Relaxed point defects in Ga3AlN4 (Pm)

Each is one defect in a periodic cell, named by the atoms that it adds and removes. Nearby atoms may have rearranged, and its site needn't be the most stable one. Unless it was free, the lattice is the bulk crystal's, which may come from another functional.

Zn in place of one Ga atom (Al8Ga23N32Zn, charge -1), relaxed in r2SCAN:
64
Lattice="-5.1353 6.3268 -5.4771 -5.1353 -6.3268 -5.4771 -5.1427 6.3268 5.4768" pbc="T T T"
N -8.341 -1.637 -8.309
N -8.341 1.638 -8.309
Ga -10.254 1.581 -8.241
Ga -7.714 -3.148 -7.324
Zn -7.704 0 -7.305
Ga -7.714 3.149 -7.323
N -10.897 3.165 -7.312
Ga -5.138 -3.161 -5.481
Ga -10.256 0.001 -5.478
Ga -10.274 3.163 -5.479
Ga -5.138 3.162 -5.481
N -8.333 0 -5.367
N -8.31 3.164 -5.446
N -13.448 6.328 -5.449
N -8.313 6.327 -5.447
N -5.825 -4.745 -4.588
Al -7.719 -1.57 -4.58
N -5.821 -1.582 -4.577
N -10.966 1.587 -4.579
Al -7.719 1.572 -4.581
N -5.822 1.583 -4.577
Al -12.858 4.74 -4.574
N -10.961 4.744 -4.584
Al -7.712 4.743 -4.584
N -5.825 4.747 -4.588
N -8.324 -1.589 -2.784
Ga -5.136 -1.584 -2.763
N -3.185 -1.571 -2.792
Ga -10.275 1.587 -2.765
N -8.324 1.591 -2.784
Ga -5.136 1.585 -2.763
N -3.185 1.573 -2.792
N -8.317 4.744 -2.803
Ga -5.12 4.748 -2.764
Ga -10.28 4.758 -2.758
Ga -10.28 7.898 -2.757
N -8.317 7.911 -2.804
Ga -7.715 0.001 -1.838
N -5.761 0.001 -1.837
Ga -2.57 0.001 -1.836
N -10.899 3.164 -1.838
Ga -7.709 3.171 -1.838
N -5.761 3.164 -1.834
N -10.827 6.327 -1.836
Ga -7.715 6.327 -1.838
N -5.763 6.328 -1.835
N -10.899 9.492 -1.838
Ga -7.709 9.484 -1.838
Ga -10.276 0.001 -0.002
Ga -5.146 0.001 0
N -8.316 3.174 0.02
Ga -5.139 3.166 -0.002
N -3.174 3.164 0.032
Ga -10.283 6.328 -0.015
N -8.307 6.327 0.037
N -8.316 9.481 0.021
Al -7.722 1.589 0.903
N -5.825 1.584 0.893
Al -2.576 1.585 0.893
Al -7.717 4.747 0.899
N -5.83 4.742 0.899
Al -7.718 7.908 0.899
Ga -5.14 4.742 2.712
N -5.76 6.328 3.639

Zn in place of one Ga atom (Al8Ga23N32Zn, charge +1, atomic moments summing to 1.6 μB), relaxed in r2SCAN:
64
Lattice="-5.1353 6.3268 -5.4771 -5.1353 -6.3268 -5.4771 -5.1427 6.3268 5.4768" pbc="T T T"
N -8.323 -1.579 -8.271
N -8.269 1.584 -8.273
Zn -10.24 1.582 -8.245
Ga -7.706 0.008 -7.316
N -10.926 3.199 -7.292
Ga -7.705 3.159 -7.315
Ga -10.263 0.008 -5.473
Ga -10.262 3.159 -5.472
Ga -15.404 6.324 -5.475
N -8.311 0.002 -5.448
N -8.31 3.164 -5.448
N -13.449 6.328 -5.447
N -8.316 6.323 -5.448
N -5.847 -4.744 -4.628
Al -7.716 -1.58 -4.583
N -5.822 -1.58 -4.582
N -10.962 1.584 -4.58
Al -7.714 1.583 -4.583
N -5.822 1.583 -4.583
Al -12.856 4.745 -4.582
N -10.961 4.742 -4.581
Al -7.716 4.746 -4.583
N -5.822 4.746 -4.582
N -8.327 -1.576 -2.797
Ga -5.127 -1.581 -2.773
N -3.186 -1.581 -2.794
Ga -10.272 1.583 -2.758
N -8.325 1.583 -2.795
Ga -5.13 1.583 -2.773
N -3.187 1.584 -2.793
Ga -10.272 4.746 -2.758
N -8.328 4.742 -2.797
Ga -5.128 4.748 -2.773
Ga -10.288 7.91 -2.763
N -8.335 7.91 -2.794
Ga -7.719 0.001 -1.836
N -5.764 0.001 -1.835
Ga -2.579 0.001 -1.832
N -10.904 3.162 -1.837
Ga -7.719 3.165 -1.836
N -5.764 3.165 -1.835
Ga -2.579 3.165 -1.832
N -10.895 6.323 -1.837
Ga -7.731 6.329 -1.836
N -5.791 6.295 -1.816
N -10.894 9.498 -1.837
Ga -7.731 9.489 -1.836
Ga -5.135 0 0
Ga -10.269 3.168 0.003
N -8.314 3.165 0.03
Ga -5.136 3.166 0
N -3.18 3.17 0.029
Ga -10.276 6.329 -0.004
N -8.319 6.329 0.034
Ga -10.275 9.49 -0.005
N -8.318 9.491 0.034
Al -7.711 1.583 0.898
N -5.816 1.583 0.887
Al -2.595 1.583 0.895
Al -7.721 4.748 0.894
N -5.826 4.751 0.895
Al -7.723 7.91 0.896
Ga -5.136 4.747 2.719
N -5.768 6.332 3.639

Zn in place of one Ga atom (Al8Ga23N32Zn, atomic moments summing to 0.8 μB), relaxed in r2SCAN:
64
Lattice="-5.1353 6.3268 -5.4771 -5.1353 -6.3268 -5.4771 -5.1427 6.3268 5.4768" pbc="T T T"
N -8.345 -1.621 -8.315
Ga -10.271 1.577 -8.25
N -8.344 1.624 -8.315
Ga -7.698 -3.146 -7.305
Zn -7.694 0.001 -7.287
Ga -7.697 3.148 -7.305
N -10.888 3.164 -7.315
Ga -10.253 0.001 -5.478
Ga -10.266 3.162 -5.483
N -13.444 6.329 -5.456
N -8.306 6.328 -5.45
N -8.326 0.001 -5.381
N -8.304 3.162 -5.446
N -5.82 -4.744 -4.594
Al -7.711 -1.57 -4.576
N -5.815 -1.581 -4.58
N -10.958 1.588 -4.582
Al -7.711 1.573 -4.576
N -5.815 1.584 -4.58
Al -12.844 4.747 -4.595
N -10.952 4.746 -4.589
Al -7.707 4.745 -4.585
N -5.82 4.747 -4.594
N -8.318 -1.589 -2.785
Ga -5.134 -1.583 -2.768
N -3.181 -1.582 -2.794
Ga -10.268 1.588 -2.771
N -8.319 1.592 -2.785
Ga -5.135 1.586 -2.768
N -3.181 1.584 -2.794
N -8.313 4.747 -2.803
Ga -10.269 4.759 -2.77
Ga -5.136 4.751 -2.773
Ga -10.267 7.898 -2.769
N -8.311 7.91 -2.802
Ga -7.709 0.002 -1.843
N -5.753 0.002 -1.841
Ga -2.559 0.002 -1.829
N -10.894 3.171 -1.841
Ga -7.706 3.172 -1.839
N -5.754 3.166 -1.837
N -10.841 6.33 -1.835
Ga -7.714 6.328 -1.834
N -5.759 6.328 -1.835
N -10.894 9.487 -1.84
Ga -7.706 9.485 -1.839
Ga -10.271 0.002 -0.01
Ga -5.134 0.002 -0.007
Ga -10.273 3.169 -0.007
N -8.31 3.173 0.022
Ga -5.131 3.167 -0.005
N -3.169 3.168 0.031
Ga -10.274 6.329 -0.012
N -8.303 6.328 0.038
Ga -10.273 9.488 -0.007
N -8.309 9.485 0.023
Al -7.708 1.584 0.882
N -5.817 1.584 0.888
Al -2.572 1.585 0.892
Al -7.709 4.746 0.893
N -5.823 4.742 0.896
Al -7.709 7.91 0.893
Ga -5.132 4.742 2.706
N -5.757 6.329 3.634

Mg in place of one Al atom (Al7Ga24MgN32, charge +1), loosely relaxed in r2SCAN:
64
Lattice="-5.1353 6.3268 -5.4771 -5.1353 -6.3268 -5.4771 -5.1427 6.3268 5.4768" pbc="T T T"
N -8.516 0.977 -8.757
Ga -10.35 1.503 -8.319
N -8.333 -1.752 -8.168
Ga -7.717 -0.127 -7.353
N -10.831 3.12 -7.338
Ga -12.805 3.158 -7.297
Ga -7.619 3.361 -7.227
Ga -5.143 -3.132 -5.484
Ga -10.284 0.025 -5.494
N -8.314 0.028 -5.483
Ga -10.297 3.169 -5.481
N -8.321 3.165 -5.471
Ga -5.117 3.182 -5.457
Ga -10.249 6.324 -5.463
N -8.292 6.314 -5.466
Ga -5.208 6.367 -5.377
N -13.648 6.444 -4.694
N -5.926 -4.685 -4.611
Al -7.696 -1.564 -4.614
N -5.825 -1.543 -4.571
N -10.955 1.597 -4.572
Al -7.692 1.594 -4.626
N -5.81 1.599 -4.576
N -5.846 4.726 -4.558
N -10.976 4.753 -4.587
Al -7.715 4.767 -4.574
Al -12.856 4.733 -4.428
N -8.305 -1.575 -2.783
Ga -5.125 -1.606 -2.781
N -3.169 -1.576 -2.818
N -3.172 1.539 -2.786
Ga -10.274 1.585 -2.756
N -8.318 1.611 -2.818
Ga -5.116 1.597 -2.757
Ga -10.289 4.74 -2.76
N -8.353 4.778 -2.833
Ga -10.251 7.892 -2.756
N -8.308 7.924 -2.75
Ga -5.135 4.713 -2.743
Ga -7.613 0.034 -2.073
Ga -7.724 3.234 -1.864
N -5.745 -0.013 -1.827
Ga -2.526 0.011 -1.817
N -5.78 3.141 -1.822
Ga -2.538 3.079 -1.778
N -10.888 3.151 -1.843
N -10.918 6.326 -1.837
Ga -7.729 6.328 -1.826
N -5.792 6.289 -1.828
N -10.886 9.488 -1.838
N -8.379 3.387 -0.082
Ga -5.086 3.211 -0.017
Ga -10.275 6.346 -0.008
N -8.323 6.407 0.031
N -8.299 9.561 0.037
N -3.155 3.195 0.051
Mg -7.511 1.837 0.737
N -5.576 1.61 0.889
Al -2.657 1.6 0.912
Al -7.713 4.827 0.852
N -5.815 4.773 0.906
Al -7.711 7.949 0.903
Ga -5.123 4.76 2.707
N -5.695 6.322 3.689

Mg in place of one Al atom (Al19Ga60MgN80, charge -1), relaxed in r2SCAN:
160
Lattice="0 12.6535 0 -10.2744 6.3268 -5.4772 -5.1464 6.3268 10.9538" pbc="T T T"
Ga -10.269 12.651 -5.475
Ga -10.269 15.819 -5.475
Ga -10.272 11.068 -2.763
N -8.321 11.074 -2.789
Ga -10.272 14.235 -2.762
N -8.319 14.234 -2.786
Ga -10.272 17.401 -2.763
N -8.32 17.395 -2.789
Ga -10.268 7.908 -2.747
N -8.363 7.907 -2.66
Ga -7.713 6.334 -1.819
N -5.755 6.324 -1.828
N -10.911 9.499 -1.829
Ga -7.714 9.482 -1.819
N -5.755 9.492 -1.827
Ga -7.708 12.648 -1.832
N -10.896 12.655 -1.834
N -5.757 12.653 -1.831
N -10.896 15.815 -1.834
Ga -7.708 15.821 -1.832
N -5.757 15.816 -1.832
N -10.911 18.971 -1.829
N -3.174 3.162 0.033
Ga -5.139 6.329 0
N -3.176 6.326 0.036
Ga -10.274 9.493 -0.002
Ga -5.139 9.492 -0.001
N -3.176 9.49 0.036
Ga -10.278 12.655 0
N -8.313 12.654 0.037
Ga -5.136 12.656 0.001
N -3.174 12.653 0.032
Ga -10.278 15.817 -0.001
N -8.313 15.816 0.037
Ga -5.136 15.818 0.001
Ga -10.274 18.979 -0.002
N -8.314 6.316 0.061
N -8.314 9.502 0.061
N -0.67 1.582 0.895
N -5.825 4.744 0.9
Al -2.579 4.745 0.9
N -0.698 4.753 0.903
Al -7.72 7.909 0.904
N -5.827 7.91 0.9
Al -2.576 7.908 0.897
N -0.687 7.908 0.899
Al -12.856 11.067 0.888
N -10.965 11.074 0.896
Al -7.716 11.075 0.908
N -5.824 11.076 0.9
Al -2.579 11.07 0.9
N -0.698 11.064 0.903
Al -12.857 14.235 0.902
N -10.964 14.236 0.896
Al -7.719 14.236 0.901
N -5.828 14.236 0.897
Al -2.558 14.234 0.894
Al -12.856 17.404 0.888
N -10.965 17.398 0.895
Al -7.716 17.396 0.908
Al -12.856 20.562 0.895
N -10.964 20.563 0.896
Ga -5.139 4.745 2.715
N -3.191 4.746 2.686
N -8.329 7.909 2.692
Ga -5.14 7.908 2.715
N -3.188 7.908 2.684
N -13.466 11.057 2.66
Ga -10.282 11.075 2.717
N -8.326 11.075 2.692
Ga -5.139 11.07 2.716
N -3.191 11.069 2.686
N -13.467 14.235 2.681
Ga -10.286 14.237 2.722
N -8.326 14.236 2.686
Ga -5.134 14.234 2.711
N -3.184 14.234 2.677
N -13.465 17.413 2.66
Ga -10.282 17.398 2.716
N -8.326 17.397 2.691
N -13.467 20.562 2.679
Ga -10.283 20.563 2.717
Ga -2.577 3.162 3.641
N -5.764 6.326 3.64
Ga -2.572 6.327 3.641
N -10.902 9.491 3.643
Ga -7.716 9.492 3.645
N -5.764 9.489 3.64
Ga -2.572 9.49 3.641
Ga -12.861 12.638 3.644
N -10.899 12.652 3.639
Ga -7.71 12.656 3.645
N -5.757 12.655 3.636
Ga -2.577 12.653 3.641
Ga -12.86 15.833 3.644
N -10.899 15.821 3.639
Ga -7.71 15.817 3.645
N -5.757 15.815 3.635
Ga -12.859 18.98 3.644
N -10.903 18.982 3.642
Ga -7.716 18.98 3.645
Ga -12.859 22.145 3.643
N -13.498 12.534 5.441
N -13.498 15.936 5.441
Ga -5.142 6.328 5.475
N -3.177 6.327 5.505
Ga -10.283 9.493 5.478
N -8.316 9.489 5.511
Ga -5.142 9.489 5.475
N -3.177 9.49 5.505
N -8.295 12.643 5.503
Ga -10.271 12.659 5.479
Ga -5.147 12.655 5.475
N -3.183 12.657 5.502
Ga -15.409 15.831 5.465
Ga -10.271 15.814 5.48
N -8.295 15.828 5.503
Ga -5.148 15.816 5.474
N -3.183 15.813 5.503
N -13.455 19.003 5.511
Ga -10.283 18.981 5.478
N -8.316 18.982 5.51
N -13.455 22.121 5.511
Ga -15.409 25.293 5.465
Al -7.72 7.909 6.375
N -5.829 7.909 6.37
Al -12.864 11.062 6.362
N -10.964 11.067 6.375
Al -7.715 11.071 6.374
N -5.825 11.07 6.37
Mg -12.869 14.236 6.371
N -10.835 14.237 6.376
Al -7.735 14.235 6.379
N -5.833 14.235 6.372
Al -12.864 17.409 6.362
N -10.964 17.406 6.375
Al -7.715 17.4 6.374
N -5.825 17.401 6.369
Al -12.856 20.562 6.378
N -10.964 20.563 6.378
Ga -5.144 7.908 8.195
Ga -10.286 11.077 8.191
N -8.331 11.072 8.16
Ga -5.139 11.068 8.191
Ga -10.27 14.235 8.191
N -8.307 14.233 8.18
Ga -5.147 14.235 8.191
Ga -10.286 17.392 8.191
N -8.331 17.393 8.16
Ga -5.14 17.402 8.19
Ga -10.283 20.561 8.194
N -8.335 20.559 8.16
Ga -7.722 9.489 9.116
N -5.781 9.49 9.107
Ga -7.71 12.649 9.124
N -5.759 12.65 9.12
Ga -7.71 15.816 9.123
N -5.759 15.82 9.12
Ga -7.722 18.976 9.115
N -5.781 18.979 9.107

Be in place of one Al atom (Al7BeGa24N32, charge +1), loosely relaxed in r2SCAN:
64
Lattice="-5.1353 6.3268 -5.4771 -5.1353 -6.3268 -5.4771 -5.1427 6.3268 5.4768" pbc="T T T"
Ga -10.298 0.052 -10.87
N -8.418 1.071 -8.854
Ga -10.295 1.52 -8.34
N -8.334 -1.712 -8.193
Ga -7.704 -0.087 -7.39
N -10.833 3.119 -7.347
Ga -12.815 3.151 -7.313
Ga -7.609 3.396 -7.207
Ga -10.276 0.025 -5.5
N -8.302 0.033 -5.505
Ga -10.297 3.174 -5.487
N -8.318 3.175 -5.459
N -8.339 6.333 -5.436
N -13.551 6.537 -4.782
N -5.912 -4.699 -4.611
Al -7.698 -1.574 -4.629
N -5.809 -1.567 -4.588
N -10.953 1.597 -4.578
Al -7.69 1.595 -4.624
N -5.804 1.595 -4.58
N -5.832 4.747 -4.569
N -10.967 4.754 -4.58
Al -12.844 4.755 -4.451
Al -7.719 4.777 -4.548
N -8.3 -1.566 -2.786
Ga -5.131 -1.598 -2.78
N -3.176 -1.566 -2.803
Ga -10.282 1.591 -2.759
N -8.324 1.607 -2.819
Ga -5.112 1.599 -2.76
N -3.166 1.553 -2.785
Ga -10.276 4.739 -2.753
N -8.332 4.744 -2.783
Ga -10.314 7.906 -2.8
N -8.354 7.921 -2.776
Ga -5.141 4.717 -2.743
Ga -7.617 0.046 -2.054
N -5.748 -0.007 -1.828
Ga -2.542 0.025 -1.798
N -5.768 3.147 -1.831
Ga -2.547 3.107 -1.776
N -10.878 3.158 -1.82
Ga -7.707 3.178 -1.801
N -10.91 6.333 -1.849
Ga -7.722 6.336 -1.834
N -5.769 6.318 -1.847
N -10.887 9.5 -1.838
Ga -5.181 0.04 0.033
Ga -10.228 3.157 0.01
N -8.272 3.16 0.05
Ga -5.156 3.178 0.003
Ga -10.272 6.339 -0.018
N -8.311 6.348 0.032
Ga -10.256 9.51 0.016
N -8.293 9.554 0.032
N -3.2 3.174 0.057
Be -7.571 1.77 0.805
N -5.866 1.627 0.881
Al -2.631 1.602 0.912
Al -7.698 4.751 0.873
N -5.807 4.782 0.903
Al -7.709 7.926 0.899
Ga -5.121 4.772 2.704
N -5.706 6.329 3.688

Be in place of one Al atom (Al19BeGa60N80, charge -1), relaxed in r2SCAN:
160
Lattice="0 12.6535 0 -10.2744 6.3268 -5.4772 -5.1464 6.3268 10.9538" pbc="T T T"
Ga -10.272 12.646 -5.477
Ga -10.272 15.826 -5.477
N -8.297 7.908 -2.864
Ga -10.229 7.909 -2.79
Ga -10.271 11.068 -2.764
N -8.324 11.075 -2.789
Ga -10.275 14.235 -2.763
N -8.323 14.235 -2.791
Ga -10.27 17.403 -2.765
N -8.323 17.394 -2.79
Ga -7.715 6.356 -1.877
Ga -7.715 9.461 -1.877
N -5.757 6.324 -1.834
N -10.894 9.484 -1.841
N -5.758 9.493 -1.834
Ga -7.71 12.648 -1.838
N -10.899 12.653 -1.836
N -5.758 12.655 -1.832
N -10.899 15.818 -1.836
Ga -7.709 15.822 -1.838
N -5.758 15.815 -1.832
N -10.894 18.987 -1.841
N -3.179 3.163 0.036
N -8.313 6.33 0.019
Ga -5.142 6.33 -0.007
N -3.175 6.326 0.034
Ga -10.275 9.489 -0.009
N -8.313 9.487 0.019
Ga -5.142 9.492 -0.007
N -3.175 9.491 0.034
Ga -10.279 12.653 -0.002
N -8.314 12.653 0.033
Ga -5.139 12.656 0.001
N -3.18 12.653 0.035
Ga -10.279 15.818 -0.002
N -8.314 15.818 0.033
Ga -5.139 15.819 0.001
Ga -10.275 18.983 -0.01
N -0.701 1.582 0.897
N -5.827 4.747 0.898
Al -2.57 4.742 0.897
N -0.682 4.738 0.895
Al -7.719 7.908 0.887
N -5.826 7.911 0.897
Al -2.576 7.909 0.898
N -0.684 7.909 0.896
Al -12.858 11.075 0.907
N -10.965 11.07 0.894
Al -7.719 11.065 0.89
N -5.827 11.074 0.898
Al -2.57 11.075 0.897
N -0.682 11.08 0.895
Al -12.858 14.235 0.905
N -10.965 14.236 0.894
Al -7.72 14.235 0.899
N -5.829 14.237 0.9
Al -2.575 14.235 0.9
Al -12.858 17.396 0.908
N -10.965 17.401 0.894
Al -7.719 17.405 0.89
Al -12.859 20.562 0.902
N -10.967 20.563 0.895
Ga -5.141 4.742 2.715
N -3.187 4.743 2.686
N -8.329 7.908 2.678
Ga -5.141 7.907 2.712
N -3.188 7.908 2.686
N -13.466 11.081 2.692
Ga -10.288 11.078 2.718
N -8.331 11.069 2.679
Ga -5.14 11.073 2.715
N -3.187 11.073 2.686
N -13.467 14.235 2.682
Ga -10.289 14.236 2.721
N -8.331 14.233 2.684
Ga -5.144 14.234 2.719
N -3.194 14.234 2.688
N -13.466 17.388 2.694
Ga -10.287 17.395 2.718
N -8.33 17.399 2.68
N -13.47 20.562 2.689
Ga -10.284 20.563 2.713
Ga -2.567 3.159 3.644
N -5.765 6.326 3.64
Ga -2.575 6.326 3.645
N -10.905 9.49 3.64
Ga -7.718 9.49 3.639
N -5.764 9.489 3.64
Ga -2.575 9.491 3.645
N -10.903 12.654 3.639
Ga -7.726 12.651 3.647
N -5.769 12.651 3.643
Ga -2.567 12.658 3.644
N -10.903 15.819 3.64
Ga -7.726 15.816 3.647
N -5.769 15.816 3.643
Ga -12.86 18.973 3.648
N -10.905 18.982 3.639
Ga -7.718 18.98 3.639
Ga -12.859 22.152 3.647
Ga -12.862 12.675 3.691
Ga -12.861 15.794 3.692
Ga -5.148 6.326 5.477
N -3.182 6.326 5.51
Ga -10.288 9.495 5.476
N -8.32 9.489 5.507
Ga -5.148 9.491 5.477
N -3.182 9.491 5.51
Ga -15.37 12.678 5.49
N -13.432 12.703 5.541
Ga -10.325 12.682 5.493
N -8.333 12.654 5.51
Ga -5.149 12.652 5.479
N -3.182 12.652 5.513
Ga -15.37 15.793 5.489
N -13.432 15.767 5.543
Ga -10.324 15.789 5.493
N -8.332 15.815 5.51
Ga -5.149 15.817 5.479
N -3.182 15.818 5.512
N -13.455 18.97 5.516
Ga -10.288 18.977 5.476
N -8.32 18.98 5.507
N -13.455 22.154 5.515
Al -7.723 7.908 6.375
N -5.831 7.908 6.374
Al -12.861 11.115 6.374
N -10.966 11.068 6.376
Al -7.729 11.075 6.374
N -5.833 11.071 6.376
Be -12.842 14.239 6.384
N -11.034 14.236 6.376
Al -7.733 14.234 6.374
N -5.835 14.235 6.374
Al -12.861 17.357 6.375
N -10.966 17.404 6.376
Al -7.729 17.395 6.373
N -5.833 17.399 6.375
Al -12.862 20.563 6.374
N -10.968 20.563 6.376
Ga -5.14 7.908 8.198
Ga -10.286 11.074 8.191
N -8.33 11.066 8.164
Ga -5.144 11.066 8.2
Ga -10.32 14.235 8.161
N -8.344 14.233 8.159
Ga -5.151 14.236 8.195
Ga -10.286 17.396 8.191
N -8.33 17.4 8.163
Ga -5.144 17.404 8.199
Ga -10.28 20.562 8.194
N -8.328 20.56 8.164
Ga -7.709 9.488 9.127
N -5.762 9.487 9.128
Ga -7.726 12.655 9.116
N -5.771 12.653 9.119
Ga -7.727 15.811 9.115
N -5.771 15.818 9.119
Ga -7.709 18.978 9.126
N -5.762 18.982 9.128

Co in place of one Al atom (Al7CoGa24N32, atomic moments summing to 3.7 μB), relaxed in r2SCAN:
64
Lattice="-5.1353 6.3268 -5.4771 -5.1353 -6.3268 -5.4771 -5.1427 6.3268 5.4768" pbc="T T T"
N -8.323 -1.584 -8.274
Ga -10.272 1.582 -8.24
N -8.314 1.579 -8.21
Ga -7.702 -0.019 -7.299
N -10.892 3.164 -7.311
Ga -7.703 3.18 -7.301
Ga -5.154 -3.16 -5.48
Ga -5.137 -0.001 -5.471
Ga -10.276 3.163 -5.477
Ga -5.137 3.164 -5.471
N -13.483 6.294 -5.486
Ga -10.282 6.32 -5.475
N -8.313 -0.003 -5.435
N -8.313 3.166 -5.437
N -8.314 6.329 -5.449
N -5.824 -4.745 -4.578
Al -7.717 -1.586 -4.579
N -5.829 -1.578 -4.576
N -10.962 1.582 -4.581
Al -7.715 1.582 -4.58
N -5.824 1.582 -4.577
Al -12.857 4.749 -4.583
N -10.968 4.743 -4.579
Al -7.718 4.75 -4.581
N -5.831 4.741 -4.576
N -8.329 -1.589 -2.798
Ga -5.14 -1.581 -2.762
N -3.188 -1.581 -2.797
Ga -10.28 1.582 -2.764
N -8.328 1.582 -2.795
Ga -5.14 1.582 -2.76
N -3.189 1.582 -2.797
Ga -10.278 4.745 -2.764
Ga -5.139 4.745 -2.763
N -8.329 4.753 -2.8
N -8.314 7.909 -2.789
Ga -10.265 7.909 -2.739
Ga -7.708 3.168 -1.852
Ga -7.709 -0.004 -1.85
N -5.759 0.001 -1.833
Ga -2.578 0.002 -1.838
N -10.905 3.163 -1.841
N -5.758 3.163 -1.833
Ga -2.577 3.162 -1.838
N -10.896 6.324 -1.829
Ga -7.709 6.324 -1.832
N -5.757 6.326 -1.834
N -10.897 9.494 -1.829
Ga -7.709 9.493 -1.832
Ga -0.021 -0.004 -0.004
N -8.343 3.196 -0.011
Ga -5.145 3.172 0.002
N -3.176 3.162 0.029
N -8.315 6.328 0.033
Ga -5.141 6.328 0
N -8.316 9.489 0.033
Co -7.724 1.582 0.9
N -5.783 1.584 0.917
Al -2.583 1.582 0.898
Al -7.722 4.742 0.894
N -5.832 4.748 0.898
Al -7.718 7.909 0.896
Ga -5.143 4.746 2.714
N -5.771 6.327 3.635

Co in place of one Al atom (Al7CoGa24N32, charge +2), relaxed in r2SCAN:
64
Lattice="-5.1353 6.3268 -5.4771 -5.1353 -6.3268 -5.4771 -5.1427 6.3268 5.4768" pbc="T T T"
N -8.318 -1.598 -8.257
N -8.291 1.572 -8.334
Ga -10.311 1.573 -8.246
Ga -7.679 -0.056 -7.297
N -10.881 3.151 -7.31
Ga -7.677 3.199 -7.298
Ga -5.176 -3.183 -5.466
Ga -10.268 0.002 -5.475
N -8.303 -0.002 -5.455
Ga -5.128 -0.01 -5.466
Ga -10.268 3.142 -5.476
N -8.303 3.147 -5.456
Ga -5.128 3.155 -5.466
Ga -10.281 6.275 -5.493
Ga -5.179 6.329 -5.465
N -8.329 6.322 -5.428
N -13.425 6.383 -5.408
N -5.84 -4.753 -4.572
Al -7.709 -1.588 -4.573
N -5.811 -1.594 -4.573
N -10.954 1.572 -4.574
Al -7.697 1.573 -4.586
N -5.808 1.573 -4.574
N -10.946 4.727 -4.567
Al -7.71 4.733 -4.572
N -5.812 4.739 -4.574
Al -12.819 4.712 -4.537
N -8.31 -1.577 -2.773
Ga -5.131 -1.594 -2.756
N -3.181 -1.585 -2.78
Ga -10.278 1.572 -2.76
N -8.324 1.572 -2.796
Ga -5.117 1.573 -2.762
N -3.173 1.573 -2.787
N -8.313 4.722 -2.773
Ga -5.133 4.737 -2.756
N -8.342 7.899 -2.788
Ga -10.262 4.729 -2.749
Ga -10.283 7.898 -2.707
Ga -7.681 0.012 -1.869
Ga -7.684 3.132 -1.868
N -5.751 -0.006 -1.833
Ga -2.569 0.003 -1.821
Ga -2.568 3.143 -1.82
N -10.888 3.152 -1.822
N -5.753 3.151 -1.832
N -10.892 6.31 -1.828
Ga -7.703 6.315 -1.83
N -5.745 6.321 -1.833
N -10.891 9.489 -1.829
Ga -7.704 9.482 -1.829
Ga -5.146 3.193 -0.015
N -8.307 6.301 0.033
N -8.306 9.498 0.034
N -8.29 3.09 0.07
N -3.193 3.148 0.051
Co -7.731 1.571 0.909
N -5.921 1.571 0.911
Al -2.594 1.571 0.91
N -5.81 4.743 0.911
Al -7.684 4.761 0.939
Al -7.706 7.899 0.905
Ga -5.124 4.743 2.729
N -5.753 6.319 3.655

Co in place of one Al atom (Al7CoGa24N32, charge -2, atomic moments summing to 1.9 μB), loosely relaxed in r2SCAN:
64
Lattice="-5.1353 6.3268 -5.4771 -5.1353 -6.3268 -5.4771 -5.1427 6.3268 5.4768" pbc="T T T"
N -8.331 -1.581 -8.273
Ga -10.27 1.583 -8.244
N -8.388 1.583 -8.131
Ga -7.72 0.021 -7.327
Ga -7.721 3.144 -7.325
N -10.916 3.178 -7.307
Ga -5.136 -0.013 -5.47
Ga -10.274 3.166 -5.484
Ga -5.136 3.176 -5.47
N -13.519 6.211 -5.522
N -8.293 6.308 -5.463
N -8.314 -0.009 -5.426
N -8.314 3.172 -5.426
N -5.855 -4.745 -4.581
Al -7.715 -1.581 -4.58
N -5.839 -1.579 -4.571
N -10.963 1.582 -4.586
Al -7.72 1.582 -4.585
N -5.828 1.582 -4.586
N -10.967 4.739 -4.582
Al -7.716 4.746 -4.579
N -5.84 4.743 -4.571
Al -12.866 4.773 -4.589
N -8.336 -1.594 -2.811
Ga -5.147 -1.583 -2.763
N -3.196 -1.582 -2.797
Ga -10.275 1.582 -2.765
N -8.327 1.582 -2.807
Ga -5.161 1.582 -2.758
N -3.204 1.582 -2.793
Ga -10.286 4.748 -2.763
Ga -5.147 4.748 -2.764
N -8.336 4.757 -2.809
N -8.298 7.909 -2.76
Ga -10.262 7.909 -2.747
N -10.919 3.158 -1.854
Ga -7.736 -0.001 -1.815
N -5.773 -0.002 -1.842
Ga -2.578 -0.006 -1.844
Ga -7.736 3.163 -1.815
N -5.772 3.167 -1.842
Ga -2.578 3.17 -1.845
N -10.902 6.324 -1.822
Ga -7.719 6.318 -1.818
N -5.78 6.314 -1.83
N -10.903 9.494 -1.821
Ga -7.72 9.5 -1.817
Ga -10.266 0.009 -0.006
Ga -5.135 -0.007 -0.006
Ga -10.265 3.154 -0.006
Ga -5.133 3.172 -0.007
N -3.157 3.182 0.014
N -8.381 3.27 -0.041
Ga -5.139 6.325 -0.008
N -8.317 6.341 0.052
N -8.317 9.475 0.053
Co -7.526 1.579 0.924
N -5.56 1.583 0.906
Al -2.615 1.582 0.899
Al -7.732 4.717 0.886
N -5.832 4.751 0.895
Al -7.719 7.908 0.905
Ga -5.151 4.743 2.714
N -5.784 6.333 3.623
